Relaxed structures from a DFT study of Fe on Al's site in InAl7N8 (Cm)

They can include metastable forms and reference structures, such as a clean host or a free molecule. Learned potentials proposed many of the starting structures, and made any amorphous part.

A periodic cell (Al27FeIn4N32, charge -1, atomic moments summing to 3.7 μB), relaxed in r2SCAN:
64
Lattice="-5.0701 6.3149 5.4776 5.0701 6.3149 -5.4776 -5.1002 6.3149 -5.4806" pbc="T T T"
Al -0.031 11.042 -8.19
N -0.742 9.474 -7.441
Al -2.637 9.476 -7.319
Fe -2.505 12.63 -7.329
N -0.432 12.631 -7.267
Al -2.637 15.785 -7.318
N -2.995 6.316 -5.474
N 1.914 6.315 -5.453
In 5.065 6.316 -5.477
N -3.175 9.476 -5.454
In -0.002 9.476 -5.488
N 2.106 9.494 -5.486
In -5.057 12.63 -5.512
N -3.176 15.785 -5.454
Al -0.038 6.316 -5.443
Al -5.126 9.476 -5.44
Al -0.026 12.631 -5.428
Al -5.126 15.785 -5.44
N -2.981 12.629 -5.347
N -0.688 7.786 -4.487
Al -2.558 7.896 -4.535
Al 2.525 7.913 -4.526
N -5.759 8.006 -4.461
N -5.751 10.948 -4.469
Al -2.547 11.047 -4.503
N -0.662 11.154 -4.453
Al -2.547 14.212 -4.504
N -5.752 14.313 -4.469
N -5.759 17.255 -4.461
N 1.828 4.638 -2.796
N 1.829 7.993 -2.797
N -3.175 4.707 -2.729
Al -0.036 4.743 -2.74
Al -5.101 7.905 -2.712
N -3.175 7.924 -2.729
Al -0.035 7.888 -2.74
Al -5.107 11.032 -2.725
N -3.194 11.024 -2.692
Al -0.015 11.068 -2.715
Al -5.107 14.229 -2.726
N -3.195 14.236 -2.693
N -0.734 6.316 -1.973
N -5.813 9.472 -1.963
N -0.726 12.63 -1.957
N -0.594 3.149 -1.808
Al -2.503 3.163 -1.827
Al -2.635 6.316 -1.827
Al -2.503 9.467 -1.827
N -0.593 9.482 -1.808
Al -7.59 12.63 -1.823
N -5.668 12.631 -1.819
Al -2.616 12.63 -1.826
N -3.139 6.316 0.044
In -5.072 9.47 -0.01
N -2.964 9.452 -0.008
Al -7.629 11.049 0.942
Al -2.527 4.743 0.959
N -5.733 7.793 1.025
Al -2.528 7.888 0.959
Al -2.545 11.033 0.953
N -5.759 11.16 0.99
N -3.172 4.772 2.769
Al -5.085 7.878 2.763
N -3.172 7.859 2.77

A periodic cell (Al27FeIn4N32, charge +1, atomic moments summing to 3.7 μB), relaxed in r2SCAN:
64
Lattice="-5.0701 6.3149 5.4776 5.0701 6.3149 -5.4776 -5.1002 6.3149 -5.4806" pbc="T T T"
Al -0.049 10.991 -8.221
N -0.742 9.46 -7.437
Al -2.625 9.45 -7.297
Fe -2.518 12.631 -7.288
N -0.617 12.631 -7.267
Al -2.624 15.811 -7.297
N -2.98 6.316 -5.475
N 1.91 6.316 -5.455
N -3.174 9.469 -5.45
In 0.001 9.466 -5.486
N 2.11 9.479 -5.474
N -3.174 15.791 -5.45
Al -0.044 6.315 -5.446
Al -5.125 9.475 -5.448
N -2.945 12.63 -5.449
Al -0.028 12.63 -5.384
Al -5.125 15.786 -5.448
N -0.676 7.785 -4.469
Al -2.557 7.887 -4.528
Al 2.536 7.892 -4.549
N -5.761 8.003 -4.475
N -5.743 10.952 -4.475
Al -2.535 11.01 -4.503
N -0.668 11.15 -4.461
N -5.743 14.308 -4.476
Al -2.534 14.25 -4.503
N -5.761 17.258 -4.476
N -3.209 4.73 -2.711
N 1.896 4.725 -2.732
Al -0.037 4.751 -2.732
N -3.209 7.901 -2.711
Al -0.038 7.879 -2.732
N 1.896 7.906 -2.732
Al -5.119 7.955 -2.743
Al -5.104 11.044 -2.724
N -3.19 11.03 -2.714
Al -0.018 11.067 -2.716
Al -5.104 14.217 -2.724
N -3.19 14.231 -2.713
N -0.724 6.315 -1.969
N -5.813 9.487 -1.959
N -0.722 12.63 -1.963
Al -2.508 3.163 -1.824
N -0.583 3.165 -1.819
Al -2.612 6.316 -1.823
Al -2.509 9.468 -1.824
N -0.583 9.465 -1.819
Al -7.587 12.63 -1.828
N -5.668 12.631 -1.82
Al -2.608 12.63 -1.83
N -3.163 6.316 0.026
In 0.004 6.315 -0.025
In -5.069 9.479 -0.008
N -2.96 9.466 0.003
Al -7.626 11.059 0.949
Al -2.534 11.054 0.929
Al -2.533 4.738 0.956
N -5.738 7.796 1.017
Al -2.533 7.894 0.957
N -5.746 11.161 1.009
N -3.174 4.76 2.762
Al -5.088 7.879 2.762
N -3.173 7.871 2.762
In -5.057 6.316 5.463

A periodic cell (Al27FeIn4N32, charge +3, atomic moments summing to 1.9 μB), relaxed in r2SCAN:
64
Lattice="-5.0701 6.3149 5.4776 5.0701 6.3149 -5.4776 -5.1002 6.3149 -5.4806" pbc="T T T"
Al -0.038 10.966 -8.245
N -0.736 9.46 -7.434
Al -2.593 9.413 -7.252
Fe -2.522 12.63 -7.312
N -0.71 12.63 -7.301
N -2.947 12.63 -5.609
N -2.961 6.316 -5.475
Al -0.045 6.316 -5.451
N 1.908 6.315 -5.465
Al -5.125 9.47 -5.451
In 0.005 9.466 -5.482
N 2.111 9.464 -5.458
Al -5.125 15.791 -5.451
N -3.177 9.459 -5.447
Al -0.027 12.63 -5.364
N -3.177 15.802 -5.447
Al 2.567 7.866 -4.598
N -0.658 7.784 -4.456
Al -2.549 7.877 -4.516
N -5.756 7.995 -4.485
N -5.74 10.942 -4.473
Al -2.531 10.967 -4.505
N -0.685 11.153 -4.47
N -5.74 14.319 -4.473
Al -2.531 14.294 -4.506
N -5.756 17.265 -4.485
Al -5.108 7.98 -2.768
N -3.213 4.728 -2.701
Al -0.099 4.765 -2.708
N 1.934 4.843 -2.654
N 1.934 7.788 -2.654
N -3.213 7.903 -2.701
Al -0.099 7.866 -2.708
N -3.187 11.037 -2.733
Al -5.101 11.05 -2.724
Al -0.024 11.068 -2.718
Al -5.101 14.21 -2.724
N -3.187 14.224 -2.733
N -5.807 9.486 -1.957
N -0.717 12.63 -1.965
N -0.747 6.316 -1.943
Al -2.51 3.156 -1.821
N -0.575 3.17 -1.82
Al -2.633 6.315 -1.813
Al -7.664 9.533 -1.774
Al -2.51 9.475 -1.821
N -0.576 9.461 -1.82
Al -7.58 12.63 -1.829
N -5.667 12.63 -1.821
Al -2.6 12.631 -1.845
N -3.178 6.316 0.031
In -0.053 6.316 -0.001
In -5.065 9.48 -0.004
N -2.959 9.482 0.019
In -10.131 12.631 -0.03
Al -2.503 11.08 0.879
Al -2.534 4.73 0.957
N -5.755 7.793 1.008
Al -2.534 7.901 0.957
Al -7.619 11.069 0.962
N -5.728 11.162 1.021
N -3.177 4.74 2.758
Al -5.094 7.877 2.76
N -3.177 7.891 2.758

A periodic cell (Al27FeIn4N32, charge -3, atomic moments summing to 2.2 μB), relaxed in r2SCAN:
64
Lattice="-5.0701 6.3149 5.4776 5.0701 6.3149 -5.4776 -5.1002 6.3149 -5.4806" pbc="T T T"
Al -0.052 11.016 -8.205
N -0.73 9.453 -7.424
Al -2.62 9.47 -7.318
Fe -3.114 12.63 -7.304
N -0.19 12.63 -7.289
Al -2.621 15.791 -7.318
In -5.083 6.316 -5.472
N -2.975 6.316 -5.459
N 1.942 6.315 -5.465
Al -5.103 9.514 -5.454
N -3.151 9.472 -5.455
In 0.03 9.459 -5.469
N 2.132 9.518 -5.503
Al -5.103 15.746 -5.454
N -3.151 15.789 -5.455
Al -0.012 6.316 -5.42
Al -0.105 12.63 -5.419
N -2.858 12.63 -5.285
N -0.661 7.778 -4.47
Al -2.528 7.899 -4.514
Al 2.55 7.932 -4.549
N -5.743 8.024 -4.491
N -5.735 10.974 -4.461
Al -2.528 11.04 -4.495
Al -2.528 14.221 -4.495
N -5.736 14.287 -4.461
N -5.743 17.237 -4.491
N -0.644 11.122 -4.43
N 1.861 4.542 -2.867
N 1.861 8.088 -2.867
N -3.226 4.629 -2.774
N -3.226 8.002 -2.774
Al -0.005 4.863 -2.67
Al -0.005 7.768 -2.67
Al -5.122 7.929 -2.727
Al -5.086 11.043 -2.727
N -3.175 11.028 -2.677
Al 0.012 11.047 -2.704
Al -5.086 14.217 -2.727
N -3.175 14.233 -2.678
N -1.088 6.315 -2.036
N -0.697 12.63 -1.957
N -5.8 9.493 -1.946
Al -2.479 3.181 -1.841
N -0.576 3.16 -1.807
Al -2.942 6.316 -1.827
Al -2.48 9.451 -1.841
N -0.577 9.471 -1.806
Al -7.568 12.63 -1.807
N -5.648 12.63 -1.799
Al -2.589 12.631 -1.834
In 0.043 6.315 -0.175
N -2.938 9.428 -0.026
In -5.04 9.486 0.009
N -3.195 6.315 0.116
Al -2.521 11.014 0.929
Al -2.514 4.767 0.962
N -5.714 7.824 1.048
Al -2.514 7.864 0.962
Al -7.598 11.047 0.963
N -5.731 11.168 1.008
N -3.149 4.784 2.788
N -3.149 7.847 2.788
Al -5.058 7.899 2.774

A periodic cell (Al27FeIn4N32, charge -2, atomic moments summing to 2.8 μB), relaxed in r2SCAN:
64
Lattice="-5.0701 6.3149 5.4776 5.0701 6.3149 -5.4776 -5.1002 6.3149 -5.4806" pbc="T T T"
Al -0.053 11.052 -8.181
N -0.745 9.466 -7.439
Fe -2.355 12.63 -7.392
Al -2.643 9.494 -7.321
Al -2.642 15.767 -7.321
N -0.281 12.63 -7.238
N -3.006 6.316 -5.473
N 1.909 6.316 -5.456
In 5.054 6.316 -5.466
N -3.179 9.478 -5.454
In 0.002 9.48 -5.487
N 2.107 9.495 -5.485
In -5.03 12.63 -5.545
N -3.178 15.783 -5.453
Al -0.04 6.315 -5.445
Al -5.128 9.481 -5.443
Al -0.017 12.63 -5.411
Al -5.127 15.78 -5.443
N -2.973 12.63 -5.346
N -0.7 7.785 -4.498
Al -2.566 7.901 -4.536
Al 2.52 7.907 -4.5
N -5.758 8.015 -4.464
N -5.747 10.954 -4.473
Al -2.549 11.06 -4.514
Al -2.549 14.2 -4.514
N -5.747 14.307 -4.473
N -5.759 17.246 -4.464
N -0.662 11.151 -4.441
N 1.788 4.598 -2.814
N 1.788 8.033 -2.814
N -3.178 4.689 -2.739
Al -0.046 4.748 -2.744
Al -5.123 7.894 -2.703
N -3.178 7.942 -2.739
Al -0.046 7.883 -2.744
Al -5.107 11.033 -2.729
N -3.197 11.027 -2.691
Al -0.014 11.063 -2.707
Al -5.108 14.228 -2.729
N -3.197 14.234 -2.691
N -0.772 6.315 -1.981
N -5.814 9.48 -1.961
N -0.726 12.631 -1.952
N -0.605 3.146 -1.804
Al -2.51 3.162 -1.827
Al -2.691 6.316 -1.825
Al -2.509 9.47 -1.827
N -0.604 9.485 -1.804
Al -7.592 12.631 -1.819
N -5.671 12.63 -1.82
Al -2.618 12.63 -1.826
In -5.066 9.466 -0.009
N -2.962 9.451 -0.008
N -3.124 6.316 0.07
Al -7.637 11.046 0.942
Al -2.521 4.742 0.966
N -5.732 7.795 1.036
Al -2.521 7.889 0.966
Al -2.551 11.039 0.978
N -5.771 11.16 0.979
N -3.172 4.776 2.778
Al -5.084 7.883 2.771
N -3.172 7.856 2.778

A periodic cell (Al27FeIn4N32, atomic moments summing to 4.6 μB), relaxed in r2SCAN:
64
Lattice="-5.0701 6.3149 5.4776 5.0701 6.3149 -5.4776 -5.1002 6.3149 -5.4806" pbc="T T T"
Al -0.026 11.025 -8.208
N -0.739 9.474 -7.441
Al -2.627 9.457 -7.305
Fe -2.525 12.63 -7.311
N -0.529 12.632 -7.292
Al -2.627 15.803 -7.305
N -2.984 6.316 -5.473
N -3.172 9.473 -5.452
In -0.003 9.474 -5.487
N 2.105 9.483 -5.477
N -3.172 15.788 -5.451
Al -0.04 6.315 -5.444
N 1.913 6.316 -5.447
Al -5.125 9.473 -5.442
N -2.992 12.629 -5.41
Al -0.032 12.632 -5.429
Al -5.125 15.787 -5.443
N -0.675 7.787 -4.476
Al -2.551 7.893 -4.529
Al 2.535 7.904 -4.536
N -5.757 8.002 -4.468
N -5.753 10.943 -4.467
Al -2.548 11.037 -4.507
N -0.671 11.16 -4.463
Al -2.549 14.222 -4.508
N -5.754 14.317 -4.468
N -5.757 17.258 -4.469
N -3.182 4.714 -2.719
Al -0.038 4.745 -2.731
N 1.867 4.694 -2.749
Al -5.095 7.923 -2.73
N -3.181 7.916 -2.719
Al -0.038 7.885 -2.731
N 1.867 7.937 -2.749
Al -5.106 11.034 -2.723
N -3.192 11.031 -2.702
Al -0.021 11.07 -2.721
Al -5.107 14.225 -2.723
N -3.193 14.231 -2.704
N -0.723 6.315 -1.968
N -5.81 9.472 -1.962
N -0.726 12.63 -1.96
Al -2.503 3.159 -1.825
N -0.586 3.154 -1.812
Al -2.617 6.315 -1.828
Al -2.504 9.472 -1.825
N -0.586 9.477 -1.813
Al -7.589 12.631 -1.826
N -5.669 12.63 -1.819
Al -2.613 12.631 -1.824
N -3.152 6.314 0.031
In 0.002 6.315 -0.013
In -5.072 9.471 -0.01
N -2.964 9.464 0.002
Al -2.535 11.044 0.942
Al -7.622 11.054 0.949
Al -2.532 4.739 0.956
N -5.742 7.787 1.015
Al -2.533 7.891 0.955
N -5.746 11.159 1.002
N -3.176 4.765 2.764
Al -5.09 7.876 2.758
N -3.175 7.867 2.763
In -5.063 6.317 5.469

A periodic cell (Al27FeIn4N32, charge +2, atomic moments summing to 1 μB), relaxed in r2SCAN:
64
Lattice="-5.0701 6.3149 5.4776 5.0701 6.3149 -5.4776 -5.1002 6.3149 -5.4806" pbc="T T T"
Al -0.047 10.989 -8.226
N -0.739 9.461 -7.436
Al -2.604 9.44 -7.267
Fe -2.527 12.63 -7.303
N -0.686 12.631 -7.289
Al -2.604 15.821 -7.267
N -2.94 12.63 -5.567
N -2.966 6.315 -5.476
N 1.912 6.316 -5.466
In 0.003 9.464 -5.484
N 2.11 9.464 -5.461
Al -0.043 6.315 -5.446
Al -5.125 9.471 -5.449
N -3.175 9.461 -5.449
Al -0.034 12.63 -5.383
Al -5.126 15.791 -5.449
N -3.176 15.799 -5.449
Al 2.562 7.871 -4.574
N -0.664 7.784 -4.457
Al -2.552 7.88 -4.518
N -5.753 7.999 -4.479
N -5.742 10.947 -4.475
Al -2.532 10.989 -4.52
N -0.677 11.152 -4.467
N -5.741 14.314 -4.475
Al -2.532 14.272 -4.52
N -5.753 17.263 -4.478
N -3.213 4.727 -2.704
Al -0.076 4.766 -2.709
N 1.915 4.831 -2.68
N 1.916 7.8 -2.68
N -3.213 7.905 -2.704
Al -0.076 7.865 -2.709
Al -5.118 7.958 -2.748
Al -5.102 11.046 -2.726
N -3.186 11.037 -2.734
Al -0.022 11.066 -2.718
Al -5.102 14.215 -2.726
N -3.186 14.224 -2.734
N -5.809 9.485 -1.958
N -0.715 12.63 -1.964
N -0.747 6.316 -1.947
Al -2.511 3.157 -1.824
N -0.58 3.168 -1.82
Al -2.63 6.316 -1.815
Al -2.511 9.474 -1.823
N -0.58 9.463 -1.819
Al -7.579 12.63 -1.829
N -5.664 12.631 -1.82
Al -2.601 12.63 -1.843
N -3.176 6.315 0.032
In -0.025 6.314 -0.01
In -5.068 9.481 -0.006
N -2.96 9.482 0.018
In -10.138 12.631 -0.022
Al -2.509 11.076 0.903
Al -2.533 4.731 0.956
N -5.747 7.794 1.011
Al -2.532 7.9 0.955
Al -7.622 11.065 0.959
N -5.734 11.162 1.022
N -3.175 4.74 2.76
Al -5.092 7.879 2.76
N -3.175 7.891 2.76

A periodic cell (Al27FeIn4N32, charge +2, atomic moments summing to 2.8 μB), relaxed in r2SCAN:
64
Lattice="-5.0701 6.3149 5.4776 5.0701 6.3149 -5.4776 -5.1002 6.3149 -5.4806" pbc="T T T"
Al -0.046 10.984 -8.23
N -0.741 9.463 -7.437
Al -2.606 9.444 -7.268
Fe -2.532 12.63 -7.294
N -0.668 12.63 -7.259
Al -2.607 15.816 -7.268
N -2.974 6.316 -5.477
Al -0.046 6.315 -5.453
N 1.908 6.315 -5.47
In 0.004 9.468 -5.486
N 2.112 9.473 -5.465
N -2.93 12.63 -5.5
Al -5.124 9.48 -5.448
N -3.174 9.473 -5.446
Al -0.03 12.63 -5.373
Al -5.124 15.781 -5.448
N -3.175 15.788 -5.446
Al 2.553 7.874 -4.586
N -0.673 7.784 -4.468
Al -2.556 7.883 -4.525
N -5.757 8.002 -4.48
N -5.741 10.952 -4.473
Al -2.528 10.999 -4.496
N -0.671 11.148 -4.46
N -5.741 14.308 -4.474
Al -2.528 14.262 -4.496
N -5.757 17.259 -4.48
Al -5.117 7.962 -2.752
N -3.213 4.732 -2.708
Al -0.076 4.768 -2.727
N 1.905 4.812 -2.723
N 1.905 7.819 -2.723
N -3.213 7.899 -2.708
Al -0.076 7.864 -2.727
Al -5.102 11.045 -2.725
N -3.186 11.03 -2.717
Al -0.02 11.064 -2.716
Al -5.102 14.215 -2.725
N -3.187 14.231 -2.717
N -0.74 6.315 -1.952
N -5.812 9.483 -1.959
N -0.716 12.63 -1.966
Al -2.51 3.164 -1.822
N -0.576 3.174 -1.821
Al -2.625 6.315 -1.813
Al -2.511 9.467 -1.823
N -0.577 9.457 -1.821
Al -7.579 12.63 -1.827
N -5.667 12.63 -1.822
Al -2.603 12.631 -1.841
N -3.171 6.316 0.034
In -0.008 6.316 -0.014
In -5.066 9.477 -0.009
N -2.958 9.473 0.012
In -10.145 12.63 -0.023
Al -2.517 11.071 0.892
Al -2.531 4.736 0.957
N -5.741 7.798 1.017
Al -2.531 7.895 0.957
Al -7.626 11.063 0.952
N -5.743 11.162 1.009
N -3.174 4.742 2.763
Al -5.09 7.882 2.762
N -3.174 7.889 2.763

A periodic cell (Al27FeIn4N32, charge -1, atomic moments summing to 3.7 μB), relaxed in r2SCAN:
64
Lattice="-5.0701 6.3149 5.4776 5.0701 6.3149 -5.4776 -5.1002 6.3149 -5.4806" pbc="T T T"
Al -0.035 11.036 -8.199
N -0.744 9.473 -7.444
Al -2.641 9.492 -7.307
Al -2.522 12.631 -7.298
N -0.61 12.62 -7.287
Al -2.633 15.79 -7.298
In -5.046 6.334 -5.48
N 1.932 6.307 -5.463
In -0.036 9.449 -5.476
N 2.098 9.472 -5.48
N -3.24 9.61 -5.523
In -5.09 12.624 -5.48
N -2.984 12.655 -5.467
Al -0.028 6.296 -5.449
Al -0.04 12.622 -5.439
Al -5.123 15.792 -5.438
N -3.177 15.768 -5.445
N -0.543 7.744 -4.459
Fe -2.568 7.908 -4.511
Al 2.524 7.892 -4.526
N -5.759 8.013 -4.463
N -5.776 10.949 -4.461
Al -2.563 11.061 -4.535
N -0.68 11.156 -4.465
Al -2.547 14.212 -4.52
N -5.758 14.319 -4.466
N -5.745 17.268 -4.467
N -3.191 4.725 -2.714
Al -0.022 4.757 -2.727
N 1.892 4.774 -2.729
Al -5.11 7.917 -2.706
Al -0.008 7.866 -2.717
N 1.911 7.876 -2.7
Al -5.106 11.031 -2.727
N -3.189 11.035 -2.713
Al -0.024 11.064 -2.723
Al -5.107 14.225 -2.722
N -3.191 14.228 -2.713
N -3.243 7.933 -2.554
N -5.822 9.485 -1.952
N -0.718 12.629 -1.956
N -0.727 6.311 -1.949
Al -7.587 12.613 -1.85
Al -2.513 3.162 -1.827
N -0.6 3.157 -1.83
Al -2.621 6.329 -1.814
Al -2.506 9.474 -1.803
N -0.58 9.47 -1.81
N -5.661 12.626 -1.832
Al -2.604 12.628 -1.827
N -8.039 12.518 -0.071
Al -0.029 3.176 0.029
N -3.162 6.307 0.049
In -5.06 9.462 -0.012
N -2.954 9.488 0.038
Al -7.613 11.038 0.947
Al -2.548 4.725 0.95
N -5.738 7.78 1.012
Al -2.536 7.896 0.96
N -5.733 11.14 1.009
Al -2.521 11.067 0.956
N -3.186 4.737 2.745
Al -5.092 7.875 2.757
N -3.177 7.879 2.765

A periodic cell (Al27FeIn4N32, charge +1, atomic moments summing to 3.7 μB), relaxed in r2SCAN:
64
Lattice="-5.0701 6.3149 5.4776 5.0701 6.3149 -5.4776 -5.1002 6.3149 -5.4806" pbc="T T T"
Al -0.034 11.041 -8.2
N -0.74 9.473 -7.44
Al -2.628 9.473 -7.328
Al -2.523 12.631 -7.303
N -0.594 12.638 -7.296
Al -2.629 15.793 -7.304
In -5.09 6.332 -5.483
N -3.199 9.499 -5.47
In -0.027 9.474 -5.491
N 2.079 9.463 -5.462
In -5.091 12.626 -5.474
N -2.982 12.635 -5.474
N -3.171 15.796 -5.452
N 1.907 6.319 -5.449
Al -0.041 12.632 -5.439
Al -5.12 15.791 -5.439
N -0.7 7.733 -4.451
Fe -2.552 7.882 -4.525
Al 2.533 7.89 -4.52
N -5.758 8.007 -4.465
N -5.773 10.94 -4.465
Al -2.554 11.07 -4.51
N -0.676 11.152 -4.462
Al -2.548 14.21 -4.521
N -5.755 14.322 -4.468
N -5.742 17.272 -4.472
N -3.189 4.723 -2.711
Al -0.015 4.75 -2.716
N 1.899 4.76 -2.714
Al -5.124 7.92 -2.721
N -3.176 7.93 -2.682
Al -0.027 7.869 -2.67
N 1.88 7.88 -2.718
Al -5.107 11.029 -2.728
N -3.191 11.041 -2.71
Al -0.019 11.071 -2.718
Al -5.099 14.229 -2.73
N -3.189 14.23 -2.714
N -5.81 9.475 -1.958
N -0.715 12.631 -1.95
N -0.723 6.305 -1.949
Al -7.572 12.638 -1.879
Al -2.514 3.154 -1.823
N -0.592 3.157 -1.812
Al -2.601 6.299 -1.808
Al -2.494 9.505 -1.807
N -0.582 9.476 -1.813
N -5.664 12.631 -1.826
Al -2.611 12.639 -1.826
Al -0.051 3.166 0.034
N -3.161 6.316 0.031
In -5.069 9.454 -0.006
N -2.96 9.482 0.014
N -8.006 12.626 -0.02
Al -5.097 12.576 0.008
Al -2.533 7.899 0.948
Al -2.549 4.736 0.956
N -5.744 7.779 1.017
Al -7.595 11.021 0.978
N -5.731 11.146 1.015
Al -2.532 11.056 0.959
N -3.177 4.759 2.768
Al -5.093 7.879 2.756
N -3.176 7.88 2.757

A periodic cell (Al27FeIn4N32, charge +3, atomic moments summing to 1.8 μB), relaxed in r2SCAN:
64
Lattice="-5.0701 6.3149 5.4776 5.0701 6.3149 -5.4776 -5.1002 6.3149 -5.4806" pbc="T T T"
Al -0.037 11.036 -8.2
Al -2.598 9.453 -7.372
N -0.732 9.464 -7.434
Al -2.522 12.623 -7.305
N -0.587 12.636 -7.301
Al -2.621 15.796 -7.303
In 0.011 9.518 -5.509
N 2.095 9.467 -5.454
In -5.089 12.631 -5.478
N -2.979 12.614 -5.477
N -3.167 15.807 -5.454
N 1.887 6.32 -5.441
N -2.957 6.408 -5.401
N -3.133 9.392 -5.399
Al -0.033 12.644 -5.446
Al -5.119 15.787 -5.433
N -0.814 7.787 -4.461
Fe -2.566 7.9 -4.525
Al 2.515 7.889 -4.514
N -5.782 7.99 -4.474
N -5.754 10.939 -4.47
Al -2.513 11.106 -4.469
N -0.653 11.16 -4.456
Al -2.548 14.207 -4.519
N -5.752 14.318 -4.47
N -5.754 17.257 -4.465
N -3.155 7.904 -2.821
N -3.195 4.703 -2.702
N 1.901 4.743 -2.702
Al -0.01 4.751 -2.715
Al -5.181 7.902 -2.741
N 1.871 7.879 -2.717
Al -5.105 11.028 -2.728
N -3.191 11.046 -2.708
Al 0.001 11.079 -2.713
Al -5.09 14.226 -2.736
N -3.184 14.226 -2.713
Al -0.023 7.89 -2.641
N -0.721 6.315 -1.963
N -5.795 9.466 -1.966
N -0.71 12.633 -1.953
Al -7.562 12.659 -1.893
Al -2.505 3.139 -1.819
N -0.575 3.158 -1.806
Al -2.582 6.243 -1.806
N -0.578 9.487 -1.814
Al -2.467 9.552 -1.808
N -5.673 12.633 -1.816
Al -2.612 12.648 -1.821
Al -0.118 3.145 0.04
N -3.154 6.323 0.011
In -5.082 9.462 -0.007
N -2.971 9.469 -0.012
Al -5.097 12.567 -0.011
In -0.05 12.625 -0.002
Al -2.526 7.895 0.935
Al -2.537 4.747 0.961
N -5.746 7.784 1.013
Al -7.603 10.995 1.013
Al -2.545 11.045 0.956
N -5.747 11.167 1.015
Al -5.091 7.88 2.749
N -3.16 4.773 2.787
N -3.176 7.876 2.754

A periodic cell (Al27FeIn4N32, charge -3, atomic moments summing to 2.2 μB), relaxed in r2SCAN:
64
Lattice="-5.0701 6.3149 5.4776 5.0701 6.3149 -5.4776 -5.1002 6.3149 -5.4806" pbc="T T T"
Al -0.003 11.059 -8.23
N -0.73 9.474 -7.514
Al -2.623 9.506 -7.344
Al -2.485 12.639 -7.276
N -0.579 12.61 -7.275
Al -2.589 15.78 -7.281
N -3.158 9.716 -5.587
In -0.17 9.487 -5.508
N 1.982 9.532 -5.531
In -5.052 12.573 -5.484
In -5.025 6.492 -5.394
Al -5.097 9.341 -5.368
N -2.947 12.666 -5.438
Al -5.077 15.814 -5.441
N -3.134 15.777 -5.42
N -0.042 7.747 -4.461
Al 2.129 7.874 -4.511
Fe -3.099 7.956 -4.541
N -5.757 10.907 -4.471
Al -2.528 11.082 -4.523
Al -2.513 14.221 -4.51
N -5.709 14.308 -4.498
N -5.702 17.294 -4.499
N -0.654 11.196 -4.432
N 1.92 4.794 -2.752
Al -5.106 7.919 -2.835
N -3.164 4.722 -2.722
Al 0.004 4.737 -2.713
Al 0.007 7.867 -2.661
Al -5.077 11.009 -2.748
N -3.162 11.03 -2.722
Al 0.013 11.077 -2.696
Al -5.071 14.219 -2.748
N -3.16 14.222 -2.71
N -3.217 7.928 -2.485
N 1.886 7.869 -2.538
N -0.718 6.292 -1.947
N -5.783 9.482 -1.946
Al -7.559 12.61 -1.856
N -5.634 12.623 -1.881
N -0.681 12.625 -1.926
N -0.585 3.145 -1.81
Al -2.503 3.167 -1.802
Al -2.608 6.324 -1.817
Al -2.481 9.469 -1.811
N -0.563 9.486 -1.8
Al -2.565 12.612 -1.821
N -7.908 12.496 -0.09
N -3.162 12.512 -0.055
Al -5.064 6.316 0.039
In -5.003 9.444 -0.022
N -2.9 9.478 0.041
Al -5.117 12.566 -0.001
N -3.12 6.301 0.059
Al -2.536 4.68 0.934
Al -2.49 7.886 0.946
Al -2.477 11.078 0.932
N -5.702 7.781 1.026
Al -7.581 11.053 0.95
N -5.703 11.106 1.026
N -1.064 1.714 1.074
N -3.154 4.723 2.742
N -3.145 7.879 2.74
Al -5.063 7.871 2.79

A periodic cell (Al27FeIn4N32, charge -2, atomic moments summing to 3 μB), relaxed in r2SCAN:
64
Lattice="-5.0701 6.3149 5.4776 5.0701 6.3149 -5.4776 -5.1002 6.3149 -5.4806" pbc="T T T"
Al -0.042 11.039 -8.204
N -0.747 9.471 -7.458
Al -2.649 9.484 -7.322
Al -2.543 12.614 -7.288
N -0.64 12.601 -7.279
Al -2.654 15.791 -7.288
N -3.263 9.611 -5.578
In -4.998 6.366 -5.468
In -0.054 9.468 -5.483
N 2.087 9.475 -5.485
In -5.08 12.614 -5.484
N -2.978 12.623 -5.45
Al -0.043 12.625 -5.442
Al -5.111 15.801 -5.426
N -3.169 15.761 -5.429
N -0.458 7.741 -4.498
Al 2.489 7.884 -4.529
N -5.793 8.016 -4.466
N -5.783 10.941 -4.469
Al -2.554 10.972 -4.507
N -0.667 11.176 -4.458
Al -2.545 14.197 -4.523
N -5.751 14.315 -4.472
N -5.738 17.284 -4.471
Fe -2.44 8.094 -4.219
N 1.888 4.769 -2.756
N -3.196 4.713 -2.713
Al -0.024 4.759 -2.741
Al -5.173 7.905 -2.703
Al -0.036 7.889 -2.737
N 1.905 7.869 -2.686
Al -5.117 11.031 -2.733
N -3.215 11.058 -2.699
Al -0.015 11.073 -2.715
Al -5.107 14.22 -2.726
N -3.191 14.226 -2.715
N -3.34 7.879 -2.479
N -0.735 6.315 -1.956
N -5.846 9.491 -1.952
N -0.713 12.639 -1.95
Al -2.472 9.447 -1.905
N -5.671 12.626 -1.85
Al -2.519 3.156 -1.829
N -0.61 3.16 -1.842
Al -2.632 6.307 -1.803
N -0.534 9.489 -1.781
Al -7.593 12.624 -1.828
Al -2.6 12.627 -1.827
N -8.016 12.53 -0.06
Al -0.026 3.167 0.02
In -5.028 9.459 -0.034
N -2.925 9.481 -0.008
Al -5.106 12.601 0.003
N -3.138 12.612 0.003
N -3.164 6.295 0.055
Al -2.531 7.896 0.939
Al -7.607 11.054 0.939
Al -2.512 11.062 0.927
Al -2.553 4.718 0.956
N -5.734 7.788 1.001
N -5.726 11.13 0.995
N -3.182 4.744 2.747
Al -5.093 7.879 2.747
N -3.18 7.877 2.742
